Relaxed structures from a DFT study of P on Mo's site at the 1/2⟨111⟩ screw dislocation in Mo (Im-3m)

They can include metastable forms and reference structures, such as a clean host or a free molecule. Learned potentials proposed many of the starting structures, and made any amorphous part.

The defect in the dipole's cell (Mo692P), relaxed in PBEsol with the first 510 atoms held:
693
Lattice="26.8772 -24.396 1.3538 26.8772 24.396 -1.3538 0 0 8.1315" pbc="T T T"
Mo 27.551 21.079 -1.038
Mo 37.763 12.198 -0.619
Mo 18.612 9.994 -0.378
Mo 33.944 9.976 -0.445
Mo 33.944 14.419 -0.445
Mo 18.619 5.584 -0.28
Mo 22.465 7.778 -0.258
Mo 30.125 7.75 -0.296
Mo 26.304 9.98 -0.275
Mo 22.466 12.197 -0.3
Mo 30.128 12.197 -0.337
Mo 26.304 14.414 -0.275
Mo 22.464 16.616 -0.258
Mo 30.125 16.645 -0.294
Mo 30.104 3.303 -0.164
Mo 26.291 5.543 -0.197
Mo 26.291 18.851 -0.195
Mo 30.104 21.093 -0.162
Mo 18.591 1.157 -0.052
Mo 9.552 3.385 -0.087
Mo 22.445 3.35 -0.132
Mo 26.25 1.105 -0.048
Mo 26.25 23.29 -0.046
Mo 9.573 7.785 0.066
Mo 18.54 -3.298 0.217
Mo 14.756 -1.093 0.219
Mo 40.31 7.77 0.152
Mo 13.46 5.582 0.335
Mo 13.452 9.99 0.295
Mo 36.489 9.981 0.348
Mo 36.489 14.414 0.348
Mo 4.481 -1.073 0.375
Mo 50.574 -1.123 0.409
Mo 14.707 -5.544 0.492
Mo 8.275 1.167 0.533
Mo 17.328 7.789 0.514
Mo 32.672 7.75 0.537
Mo 32.672 12.197 0.495
Mo 32.671 16.646 0.538
Mo 4.43 3.369 0.609
Mo 21.183 9.991 0.593
Mo 28.854 9.975 0.601
Mo 25.027 12.197 0.622
Mo 21.183 14.403 0.593
Mo 28.854 14.42 0.602
Mo 10.887 -7.77 0.749
Mo 13.476 1.164 0.683
Mo 17.332 3.379 0.684
Mo 28.844 5.531 0.683
Mo 46.68 5.524 0.719
Mo 21.181 5.573 0.682
Mo 25.023 7.767 0.661
Mo 25.022 16.627 0.661
Mo 28.843 18.864 0.685
Mo 10.882 -3.336 0.824
Mo 28.804 1.088 0.845
Mo 24.998 3.333 0.777
Mo 8.274 5.585 0.841
Mo 24.997 21.062 0.779
Mo 24.946 -1.106 0.948
Mo 21.143 1.14 0.86
Mo 42.856 7.758 0.922
Mo 7.066 -5.528 0.996
Mo 17.288 -1.068 1.019
Mo 24.905 -18.852 1.096
Mo 24.905 -5.544 1.097
Mo 21.092 -3.304 1.065
Mo 12.16 3.405 1.129
Mo 12.16 7.783 1.13
Mo 39.037 9.986 1.128
Mo 32.578 -18.811 1.182
Mo 21.071 -16.646 1.194
Mo 28.732 -16.617 1.158
Mo 24.893 -14.415 1.175
Mo 21.069 -12.198 1.237
Mo 28.731 -12.198 1.2
Mo 24.893 -9.98 1.175
Mo 21.071 -7.75 1.196
Mo 28.732 -7.779 1.159
Mo 7.031 -1.067 1.238
Mo 17.253 -14.42 1.345
Mo 32.585 -14.402 1.279
Mo 17.252 -9.977 1.346
Mo 17.254 -5.528 1.26
Mo 35.217 7.758 1.334
Mo 16.033 9.992 1.327
Mo 35.216 12.198 1.302
Mo 35.217 16.638 1.335
Mo 13.438 -3.337 1.432
Mo 3.176 1.141 1.397
Mo 49.269 1.088 1.41
Mo 16.046 5.584 1.418
Mo 31.4 9.973 1.448
Mo 31.4 14.422 1.449
Mo 13.434 -12.198 1.52
Mo 13.433 -7.771 1.506
Mo 31.394 5.524 1.536
Mo 19.9 7.787 1.502
Mo 23.747 9.985 1.53
Mo 19.897 12.197 1.456
Mo 27.58 12.197 1.513
Mo 23.747 14.409 1.53
Mo 31.394 18.871 1.538
Mo 10.846 1.166 1.581
Mo 6.988 3.379 1.576
Mo 19.891 3.368 1.649
Mo 23.737 5.558 1.61
Mo 27.576 7.757 1.552
Mo 27.576 16.637 1.553
Mo 23.736 18.836 1.611
Mo 16.045 1.166 1.726
Mo 27.551 3.316 1.671
Mo 27.551 21.079 1.672
Mo 27.5 -23.273 1.845
Mo 9.613 -5.544 1.763
Mo 27.5 -1.123 1.845
Mo 23.697 1.122 1.766
Mo 23.645 -21.079 1.938
Mo 23.645 -3.317 1.94
Mo 19.838 -1.074 1.882
Mo 10.861 5.582 1.923
Mo 41.585 9.981 1.909
Mo 27.46 -18.837 2
Mo 27.46 -5.559 2.001
Mo 5.78 -3.297 2.04
Mo 9.564 -1.092 2.039
Mo 23.621 -16.638 2.058
Mo 31.297 -16.608 2.109
Mo 27.449 -14.409 2.081
Mo 23.616 -12.198 2.098
Mo 27.449 -9.986 2.081
Mo 23.62 -7.758 2.059
Mo 19.802 -5.525 2.075
Mo 15.989 -3.308 2.129
Mo 37.763 7.77 2.105
Mo 37.763 12.198 2.091
Mo 19.796 -14.423 2.162
Mo 31.3 -12.198 2.155
Mo 19.796 -9.974 2.163
Mo 1.927 -1.089 2.201
Mo 14.747 7.785 2.193
Mo 35.164 -14.403 2.285
Mo 15.981 -12.198 2.309
Mo 15.98 -7.759 2.277
Mo 51.823 1.105 2.303
Mo 5.729 1.157 2.31
Mo 14.768 3.384 2.347
Mo 18.612 9.994 2.332
Mo 33.944 9.976 2.265
Mo 33.944 14.419 2.266
Mo 47.969 3.303 2.419
Mo 18.619 5.584 2.431
Mo 30.125 7.75 2.415
Mo 26.304 9.98 2.436
Mo 22.466 12.197 2.411
Mo 30.128 12.197 2.373
Mo 26.304 14.414 2.436
Mo 30.125 16.645 2.417
Mo 12.16 -9.986 2.483
Mo 12.16 -5.555 2.483
Mo 12.159 -1.109 2.486
Mo 30.104 3.303 2.546
Mo 26.291 5.543 2.514
Mo 22.465 7.778 2.452
Mo 22.464 16.616 2.452
Mo 26.291 18.851 2.515
Mo 30.104 21.093 2.549
Mo 9.552 3.385 2.624
Mo 22.445 3.35 2.579
Mo 26.25 1.105 2.663
Mo 18.591 1.157 2.659
Mo 26.25 23.29 2.665
Mo 26.199 -21.062 2.832
Mo 8.331 -3.307 2.838
Mo 26.198 -3.333 2.834
Mo 22.392 -1.089 2.766
Mo 9.573 7.785 2.777
Mo 22.353 -18.865 2.926
Mo 30.016 -18.822 2.929
Mo 26.174 -16.628 2.949
Mo 26.174 -7.768 2.95
Mo 22.352 -5.531 2.928
Mo 18.54 -3.298 2.928
Mo 14.756 -1.093 2.93
Mo 40.31 7.77 2.862
Mo 22.342 -14.42 3.009
Mo 30.013 -14.404 3.018
Mo 26.17 -12.198 2.989
Mo 22.342 -9.975 3.01
Mo 30.013 -9.992 3.018
Mo 13.46 5.582 3.046
Mo 13.452 9.99 3.005
Mo 18.525 -16.647 3.072
Mo 33.869 -16.606 3.099
Mo 18.525 -12.198 3.116
Mo 18.525 -7.75 3.074
Mo 4.481 -1.073 3.086
Mo 50.574 -1.123 3.12
Mo 36.489 9.981 3.058
Mo 36.489 14.414 3.059
Mo 14.707 -5.544 3.203
Mo 8.275 1.167 3.243
Mo 17.328 7.789 3.224
Mo 32.672 7.75 3.247
Mo 32.672 12.197 3.205
Mo 32.671 16.646 3.249
Mo 37.745 -14.406 3.317
Mo 14.708 -9.982 3.263
Mo 4.43 3.369 3.32
Mo 21.183 9.991 3.303
Mo 28.854 9.975 3.312
Mo 25.027 12.197 3.332
Mo 21.183 14.403 3.303
Mo 28.854 14.42 3.313
Mo 13.476 1.164 3.394
Mo 17.332 3.379 3.394
Mo 28.844 5.531 3.393
Mo 46.68 5.524 3.429
Mo 21.181 5.573 3.393
Mo 25.023 7.767 3.371
Mo 25.022 16.627 3.372
Mo 28.844 18.864 3.396
Mo 10.887 -7.77 3.459
Mo 10.882 -3.336 3.535
Mo 24.998 3.333 3.488
Mo 24.997 21.062 3.489
Mo 21.143 1.14 3.571
Mo 28.804 1.088 3.556
Mo 8.274 5.585 3.552
Mo 42.856 7.758 3.633
Mo 28.753 -21.045 3.743
Mo 7.066 -5.528 3.707
Mo 17.288 -1.068 3.73
Mo 24.946 -1.106 3.658
Mo 24.905 -18.852 3.806
Mo 24.905 -5.544 3.808
Mo 21.092 -3.304 3.775
Mo 12.16 3.405 3.839
Mo 12.16 7.783 3.84
Mo 39.037 9.986 3.839
Mo 32.578 -18.811 3.893
Mo 21.071 -16.646 3.905
Mo 28.732 -16.617 3.869
Mo 24.893 -14.415 3.885
Mo 21.069 -12.198 3.948
Mo 28.731 -12.198 3.911
Mo 24.893 -9.98 3.886
Mo 21.071 -7.75 3.906
Mo 28.732 -7.779 3.869
Mo 7.031 -1.067 3.949
Mo 32.585 -14.402 3.989
Mo 17.254 -5.528 3.97
Mo 35.217 7.758 4.045
Mo 16.033 9.992 4.037
Mo 35.216 12.198 4.013
Mo 35.217 16.638 4.045
Mo 17.253 -14.42 4.055
Mo 17.253 -9.977 4.056
Mo 13.438 -3.337 4.143
Mo 3.176 1.141 4.108
Mo 49.269 1.088 4.12
Mo 16.046 5.584 4.129
Mo 13.434 -12.198 4.23
Mo 13.433 -7.771 4.217
Mo 31.394 5.524 4.246
Mo 19.9 7.787 4.213
Mo 23.747 9.985 4.24
Mo 31.4 9.973 4.158
Mo 19.897 12.197 4.166
Mo 27.58 12.197 4.223
Mo 23.747 14.409 4.24
Mo 31.4 14.422 4.159
Mo 31.394 18.871 4.248
Mo 10.846 1.166 4.292
Mo 6.988 3.379 4.286
Mo 23.737 5.558 4.321
Mo 27.576 7.757 4.262
Mo 27.576 16.637 4.264
Mo 23.736 18.836 4.321
Mo 16.045 1.166 4.437
Mo 27.551 3.316 4.381
Mo 19.891 3.368 4.359
Mo 27.551 21.079 4.383
Mo 9.613 -5.544 4.473
Mo 23.697 1.122 4.476
Mo 27.5 -23.273 4.556
Mo 23.645 -21.079 4.649
Mo 19.838 -1.074 4.593
Mo 27.5 -1.123 4.556
Mo 10.861 5.582 4.634
Mo 41.585 9.981 4.619
Mo 27.46 -18.837 4.71
Mo 27.46 -5.559 4.711
Mo 23.645 -3.317 4.651
Mo 9.564 -1.092 4.749
Mo 23.621 -16.638 4.768
Mo 31.297 -16.608 4.82
Mo 27.449 -14.409 4.792
Mo 23.616 -12.198 4.809
Mo 27.449 -9.986 4.792
Mo 23.62 -7.758 4.77
Mo 19.802 -5.525 4.785
Mo 5.78 -3.298 4.751
Mo 15.989 -3.308 4.839
Mo 37.763 7.77 4.815
Mo 37.763 12.198 4.802
Mo 19.796 -14.423 4.873
Mo 31.3 -12.198 4.865
Mo 19.796 -9.974 4.874
Mo 1.927 -1.089 4.911
Mo 14.747 7.785 4.903
Mo 35.164 -14.403 4.996
Mo 15.981 -12.198 5.019
Mo 15.98 -7.759 4.987
Mo 51.823 1.105 5.013
Mo 5.729 1.157 5.021
Mo 18.612 9.994 5.043
Mo 33.944 9.976 4.976
Mo 33.944 14.419 4.976
Mo 47.969 3.303 5.129
Mo 14.768 3.384 5.058
Mo 18.619 5.584 5.141
Mo 30.125 7.75 5.125
Mo 26.304 9.98 5.146
Mo 22.466 12.197 5.121
Mo 30.128 12.197 5.084
Mo 26.304 14.414 5.146
Mo 30.125 16.645 5.127
Mo 12.16 -9.986 5.193
Mo 12.16 -5.555 5.193
Mo 12.159 -1.109 5.196
Mo 26.291 5.543 5.224
Mo 22.465 7.778 5.163
Mo 22.464 16.616 5.163
Mo 26.291 18.851 5.226
Mo 30.104 3.303 5.257
Mo 9.552 3.385 5.334
Mo 22.445 3.35 5.289
Mo 30.104 21.093 5.259
Mo 26.25 1.105 5.373
Mo 18.591 1.157 5.369
Mo 26.25 23.29 5.375
Mo 26.199 -21.062 5.543
Mo 8.331 -3.307 5.549
Mo 26.198 -3.333 5.544
Mo 22.392 -1.089 5.476
Mo 9.573 7.785 5.487
Mo 22.353 -18.865 5.636
Mo 30.016 -18.822 5.64
Mo 22.352 -5.531 5.639
Mo 18.54 -3.298 5.638
Mo 14.756 -1.093 5.64
Mo 40.31 7.77 5.573
Mo 26.174 -16.628 5.66
Mo 22.342 -14.42 5.719
Mo 30.013 -14.404 5.729
Mo 26.17 -12.198 5.7
Mo 22.342 -9.975 5.72
Mo 30.013 -9.992 5.729
Mo 26.174 -7.768 5.661
Mo 13.452 9.99 5.716
Mo 18.525 -16.647 5.783
Mo 33.869 -16.606 5.809
Mo 18.525 -12.198 5.827
Mo 18.525 -7.75 5.785
Mo 4.481 -1.073 5.796
Mo 50.574 -1.123 5.83
Mo 13.46 5.582 5.756
Mo 36.489 9.981 5.769
Mo 36.489 14.414 5.769
Mo 14.707 -5.544 5.913
Mo 17.328 7.789 5.935
Mo 32.672 12.197 5.916
Mo 37.745 -14.406 6.027
Mo 14.708 -9.982 5.973
Mo 8.275 1.167 5.954
Mo 4.43 3.369 6.03
Mo 32.672 7.75 5.958
Mo 21.183 9.991 6.014
Mo 28.854 9.975 6.022
Mo 25.027 12.197 6.043
Mo 21.183 14.403 6.014
Mo 28.854 14.42 6.024
Mo 32.671 16.646 5.96
Mo 13.476 1.164 6.105
Mo 17.332 3.379 6.105
Mo 28.844 5.531 6.104
Mo 46.68 5.524 6.14
Mo 21.181 5.573 6.103
Mo 25.023 7.767 6.082
Mo 25.022 16.627 6.083
Mo 28.844 18.864 6.107
Mo 10.887 -7.77 6.17
Mo 10.882 -3.336 6.245
Mo 24.998 3.333 6.198
Mo 24.997 21.062 6.2
Mo 21.143 1.14 6.281
Mo 28.804 1.088 6.266
Mo 8.274 5.585 6.262
Mo 42.856 7.758 6.343
Mo 7.066 -5.528 6.417
Mo 17.288 -1.068 6.44
Mo 24.946 -1.106 6.369
Mo 28.753 -21.045 6.454
Mo 24.905 -18.852 6.517
Mo 24.905 -5.544 6.518
Mo 21.092 -3.304 6.486
Mo 39.037 9.986 6.549
Mo 32.578 -18.811 6.603
Mo 21.071 -16.646 6.615
Mo 28.732 -16.617 6.579
Mo 24.893 -14.415 6.596
Mo 28.731 -12.198 6.621
Mo 24.893 -9.98 6.596
Mo 21.071 -7.75 6.617
Mo 28.732 -7.779 6.58
Mo 12.16 3.405 6.55
Mo 12.16 7.783 6.551
Mo 32.585 -14.402 6.7
Mo 21.069 -12.198 6.658
Mo 17.254 -5.528 6.681
Mo 7.031 -1.067 6.659
Mo 16.033 9.992 6.748
Mo 35.216 12.198 6.724
Mo 17.253 -14.42 6.766
Mo 17.253 -9.977 6.767
Mo 3.176 1.141 6.819
Mo 49.269 1.088 6.83
Mo 16.046 5.584 6.839
Mo 35.217 7.758 6.756
Mo 35.217 16.638 6.756
Mo 13.434 -12.198 6.941
Mo 13.433 -7.771 6.927
Mo 13.438 -3.337 6.854
Mo 19.9 7.787 6.924
Mo 31.4 9.973 6.869
Mo 19.897 12.197 6.877
Mo 27.58 12.197 6.934
Mo 31.4 14.422 6.87
Mo 10.846 1.166 7.003
Mo 6.988 3.379 6.997
Mo 31.394 5.524 6.957
Mo 23.737 5.558 7.032
Mo 27.576 7.757 6.973
Mo 23.747 9.985 6.951
Mo 23.747 14.409 6.951
Mo 27.576 16.637 6.974
Mo 23.736 18.836 7.032
Mo 31.394 18.871 6.959
Mo 16.045 1.166 7.148
Mo 27.551 3.316 7.092
Mo 19.891 3.368 7.07
Mo 9.613 -5.544 7.184
Mo 23.697 1.122 7.187
Mo 27.5 -23.273 7.266
Mo 19.838 -1.074 7.304
Mo 27.5 -1.123 7.266
Mo 10.861 5.582 7.345
Mo 41.585 9.981 7.329
Mo 23.645 -21.079 7.359
Mo 27.46 -18.837 7.421
Mo 27.46 -5.559 7.421
Mo 23.645 -3.317 7.361
Mo 23.621 -16.638 7.479
Mo 31.297 -16.608 7.53
Mo 27.449 -14.409 7.502
Mo 23.616 -12.198 7.519
Mo 27.449 -9.986 7.502
Mo 23.62 -7.758 7.48
Mo 19.802 -5.525 7.496
Mo 5.78 -3.297 7.462
Mo 15.989 -3.308 7.55
Mo 9.564 -1.092 7.46
Mo 37.763 7.77 7.526
Mo 19.796 -14.423 7.583
Mo 31.3 -12.198 7.575
Mo 19.796 -9.974 7.584
Mo 1.927 -1.089 7.622
Mo 14.747 7.785 7.614
Mo 35.164 -14.403 7.705
Mo 15.981 -12.198 7.729
Mo 15.98 -7.759 7.698
Mo 51.823 1.105 7.724
Mo 5.729 1.157 7.732
Mo 47.969 3.303 7.84
Mo 14.768 3.384 7.769
Mo 12.16 -9.986 7.904
Mo 12.16 -5.555 7.904
Mo 12.159 -1.109 7.907
Mo 22.392 -1.089 8.187
Mo 26.199 -21.062 8.253
Mo 22.353 -18.865 8.346
Mo 22.352 -5.531 8.349
Mo 8.33 -3.307 8.26
Mo 26.198 -3.333 8.254
Mo 30.016 -18.822 8.35
Mo 26.174 -16.628 8.37
Mo 22.342 -14.42 8.429
Mo 30.013 -14.404 8.439
Mo 26.17 -12.198 8.41
Mo 22.342 -9.975 8.43
Mo 30.013 -9.992 8.439
Mo 26.174 -7.768 8.371
Mo 18.525 -16.647 8.493
Mo 33.869 -16.606 8.519
Mo 18.525 -12.198 8.537
Mo 18.525 -7.75 8.495
Mo 37.745 -14.406 8.737
Mo 14.708 -9.982 8.684
Mo 28.753 -21.045 9.164
Mo 14.742 12.198 -0.548
Mo 18.611 14.402 -0.376
Mo 44.13 5.526 -0.094
Mo 37.786 -1.271 0.138
Mo 40.309 3.33 0.081
Mo 33.879 -3.381 0.198
Mo 46.755 -3.368 0.305
Mo 42.899 -1.161 0.399
Mo 36.491 5.543 0.405
Mo 37.768 -5.579 0.549
Mo 46.71 1.071 0.532
Mo 17.321 12.198 0.468
Mo 37.744 -9.991 0.605
Mo 36.466 1.061 0.656
Mo 32.659 3.296 0.678
Mo 21.177 18.823 0.688
Mo 41.625 -7.787 0.837
Mo 42.866 3.306 0.776
Mo 32.619 -1.158 0.934
Mo 41.643 -3.391 1.019
Mo 28.756 -3.349 1.027
Mo 45.491 -5.583 1.083
Mo 39.028 1.095 1.122
Mo 39.036 5.555 1.126
Mo 32.584 -5.583 1.17
Mo 36.486 -3.391 1.209
Mo 49.319 -3.35 1.226
Mo 32.585 -9.993 1.276
Mo 45.46 -1.158 1.315
Mo 16.032 14.407 1.329
Mo 36.455 -12.197 1.449
Mo 36.454 -7.788 1.415
Mo 35.212 3.303 1.472
Mo 19.897 16.61 1.507
Mo 40.328 -9.99 1.65
Mo 41.629 1.108 1.591
Mo 45.416 3.296 1.575
Mo 40.359 -5.591 1.721
Mo 31.364 1.072 1.72
Mo 44.203 -7.789 1.874
Mo 31.317 -3.368 1.95
Mo 35.175 -1.169 1.853
Mo 41.583 5.542 1.851
Mo 31.299 -7.786 2.106
Mo 44.188 -3.375 2.059
Mo 35.171 -5.579 2.173
Mo 40.393 -1.094 2.171
Mo 48.016 -1.142 2.22
Mo 37.759 3.331 2.168
Mo 14.741 12.198 2.161
Mo 35.162 -9.993 2.283
Mo 33.944 5.525 2.348
Mo 18.613 14.401 2.333
Mo 39.053 -3.39 2.436
Mo 44.163 1.068 2.388
Mo 39.037 -12.197 2.483
Mo 39.038 -7.783 2.483
Mo 33.919 1.065 2.573
Mo 44.131 5.528 2.617
Mo 30.06 -1.14 2.742
Mo 42.926 -5.583 2.792
Mo 37.733 -1.148 2.843
Mo 40.315 3.342 2.79
Mo 30.02 -5.573 2.922
Mo 33.895 -3.379 2.894
Mo 46.76 -3.367 3.017
Mo 33.876 -12.196 3.142
Mo 33.875 -7.786 3.087
Mo 42.926 -1.159 3.117
Mo 36.49 5.544 3.114
Mo 46.713 1.071 3.244
Mo 17.321 12.199 3.179
Mo 37.744 -9.986 3.314
Mo 37.748 -5.569 3.261
Mo 36.45 1.093 3.37
Mo 32.658 3.296 3.388
Mo 21.176 18.822 3.399
Mo 41.618 -7.774 3.548
Mo 42.864 3.308 3.493
Mo 32.617 -1.162 3.645
Mo 41.618 -3.373 3.731
Mo 28.757 -3.35 3.738
Mo 45.483 -5.578 3.794
Mo 39.037 1.135 3.836
Mo 39.037 5.552 3.838
Mo 32.59 -5.577 3.88
Mo 36.456 -3.373 3.943
Mo 49.316 -3.351 3.937
Mo 32.583 -9.994 3.988
Mo 45.457 -1.162 4.029
Mo 16.034 14.403 4.038
Mo 36.455 -7.774 4.125
Mo 36.455 -12.198 4.161
Mo 35.21 3.309 4.182
Mo 19.897 16.609 4.216
Mo 41.624 1.092 4.303
Mo 45.416 3.295 4.287
Mo 40.33 -9.985 4.36
Mo 40.325 -5.569 4.414
Mo 31.361 1.072 4.431
Mo 44.199 -7.786 4.587
Mo 35.148 -1.157 4.557
Mo 41.583 5.544 4.563
Mo 31.313 -3.366 4.658
Mo 31.299 -7.785 4.814
Mo 44.179 -3.38 4.78
Mo 40.338 -1.151 4.825
Mo 35.146 -5.582 4.881
Mo 48.014 -1.141 4.933
Mo 37.759 3.344 4.884
Mo 14.742 12.198 4.872
Mo 35.164 -9.989 4.992
Mo 18.611 14.403 5.045
Mo 44.155 1.065 5.101
Mo 33.943 5.528 5.059
Mo 39.037 -12.197 5.192
Mo 39.036 -7.783 5.191
Mo 39.021 -3.39 5.243
Mo 33.911 1.068 5.286
Mo 44.129 5.525 5.328
Mo 42.902 -5.58 5.501
Mo 30.058 -1.141 5.455
Mo 37.68 -1.091 5.498
Mo 40.315 3.331 5.508
Mo 30.019 -5.572 5.633
Mo 33.886 -3.374 5.615
Mo 46.757 -3.369 5.724
Mo 33.87 -7.788 5.8
Mo 42.9 -1.169 5.82
Mo 36.49 5.543 5.826
Mo 33.876 -12.197 5.854
Mo 17.322 12.197 5.889
Mo 37.745 -9.99 6.025
Mo 37.714 -5.592 5.953
Mo 46.71 1.071 5.954
Mo 36.446 1.109 6.082
Mo 32.657 3.297 6.1
Mo 21.177 18.823 6.109
Mo 42.862 3.303 6.203
Mo 41.62 -7.788 6.259
Mo 28.755 -3.349 6.449
Mo 32.614 -1.158 6.359
Mo 45.488 -5.584 6.504
Mo 41.587 -3.389 6.464
Mo 39.046 1.096 6.55
Mo 32.582 -5.582 6.591
Mo 49.317 -3.35 6.648
Mo 39.037 5.555 6.551
Mo 32.585 -9.993 6.697
Mo 36.431 -3.392 6.654
Mo 45.455 -1.159 6.74
Mo 16.031 14.407 6.749
Mo 36.449 -7.787 6.837
Mo 36.455 -12.198 6.87
Mo 35.208 3.306 6.899
Mo 19.898 16.609 6.927
Mo 41.608 1.061 7.017
Mo 45.415 3.296 6.997
Mo 40.33 -9.991 7.07
Mo 40.304 -5.578 7.125
Mo 31.364 1.072 7.143
Mo 44.201 -7.787 7.293
Mo 35.176 -1.161 7.274
Mo 41.582 5.542 7.272
Mo 31.318 -3.367 7.369
Mo 31.298 -7.786 7.526
Mo 44.195 -3.381 7.476
Mo 40.29 -1.268 7.533
Mo 35.151 -5.59 7.598
Mo 48.015 -1.142 7.642
Mo 37.765 3.331 7.595
Mo 35.165 -9.989 7.703
Mo 44.154 1.064 7.807
Mo 33.944 5.525 7.77
Mo 39.037 -12.197 7.903
Mo 39.037 -7.791 7.903
P 39.042 -3.526 7.91
Mo 33.921 1.064 7.998
Mo 42.922 -5.59 8.207
Mo 30.059 -1.141 8.165
Mo 30.019 -5.572 8.344
Mo 33.873 -7.787 8.513
Mo 33.875 -12.199 8.564
